Relaxed surfaces of BaSr2As2 (P-3m1)

Miller indices refer to the conventional cell with roughly a = 5.0 Å, c = 7.7 Å. A slab's termination, or an adsorbate's site, needn't be the most stable one. Unless it was free, the lattice is the bulk crystal's, which may come from another functional.

A (0001) slab (2 As, 1 Ba and 2 Sr atoms), relaxed in RPBE:
5
Lattice="5.1782 0 0 -2.5891 4.4845 0 0 0 21.6285" pbc="T T F"
Sr 0 2.99 7.89
As 2.589 1.495 8.785
Ba 0 0 10.814
As 0 2.99 12.843
Sr 2.589 1.495 13.738

A (0001) slab with N added as an adsorbate (2 As, 1 Ba, 1 N and 2 Sr atoms, net moment 0.9 μB), relaxed in RPBE with the first 3 atoms held:
6
Lattice="5.1782 0 0 -2.5891 4.4845 0 0 0 21.6285" pbc="T T F"
Sr 0 2.99 6.64
As 2.589 1.495 7.535
Ba 0 0 9.564
As 0.064 3.027 11.298
N 1.525 3.871 12.095
Sr 2.712 1.566 12.444

A (0001) slab with N added as an adsorbate (2 As, 1 Ba, 1 N and 2 Sr atoms, net moment 1 μB), relaxed in RPBE with the first 3 atoms held:
6
Lattice="5.1782 0 0 -2.5891 4.4845 0 0 0 21.6285" pbc="T T F"
Sr 0 2.99 6.64
As 2.589 1.495 7.535
Ba 0 0 9.564
As 0.017 3.019 11.346
Sr 2.598 1.502 12.595
N 1.208 3.684 12.619

A (0001) slab with N added as an adsorbate (2 As, 1 Ba, 1 N and 2 Sr atoms, net moment 0.9 μB), relaxed in RPBE with the first 3 atoms held:
6
Lattice="5.1782 0 0 -2.5891 4.4845 0 0 0 21.6285" pbc="T T F"
Sr 0 2.99 6.64
As 2.589 1.495 7.535
Ba 0 0 9.564
As 0.06 3.024 11.282
N 1.421 3.81 12.293
Sr 2.644 1.526 12.446
